Relaxed structures from a DFT study of the gas-phase abstraction Ru(C2H5)Cp(CO)2 + CH3 → Ru(CH3CH)Cp(CO)2 + CH4

They can include metastable forms and fragments. Learned potentials proposed many of the starting structures.

A free molecule (9 C, 9 H, 2 O and 1 Ru atoms, doublet), relaxed in ωB97X-D3(BJ):
21
pbc="F F F"
Ru -0.632 0.245 -0.196
C -1.415 -1.595 0.859
H -2.095 -2.302 0.387
C -1.788 -0.461 1.619
H -2.807 -0.141 1.836
C -0.584 0.195 2.062
H -0.528 1.087 2.685
C 0.52 -0.562 1.587
H 1.57 -0.312 1.734
C 0.025 -1.653 0.819
H 0.623 -2.425 0.339
C 1.118 1.148 -0.8
H 1.147 2.216 -1.057
C 2.282 0.341 -1.292
H 2.172 0.068 -2.364
H 2.399 -0.611 -0.747
H 3.232 0.898 -1.209
C -1.483 1.873 -0.522
O -1.998 2.881 -0.7
C -0.828 -0.277 -1.975
O -0.932 -0.613 -3.065

The reactants' complex (10 C, 13 H, 2 O and 1 Ru atoms, doublet), relaxed in ωB97X-D3(BJ):
26
pbc="F F F"
Ru -0.78 0.165 0.097
C 1.251 -0.374 0.457
H 1.913 0.503 0.382
H 1.299 -0.706 1.507
C 1.776 -1.471 -0.468
H 1.156 -2.381 -0.434
H 1.801 -1.139 -1.519
H 2.806 -1.767 -0.196
C -1.347 -1.86 0.931
H -0.589 -2.559 1.283
C -1.97 -0.851 1.715
H -1.818 -0.681 2.78
C -2.886 -0.138 0.862
H -3.531 0.686 1.164
C -2.8 -0.695 -0.437
H -3.368 -0.377 -1.31
C -1.83 -1.76 -0.403
H -1.553 -2.405 -1.236
C -0.227 0.775 -1.571
O 0.096 1.132 -2.614
C -0.373 1.801 0.889
O -0.137 2.802 1.398
C 2.777 2.824 -0.819
H 2.359 2.615 -1.806
H 3.744 2.404 -0.536
H 2.23 3.455 -0.115
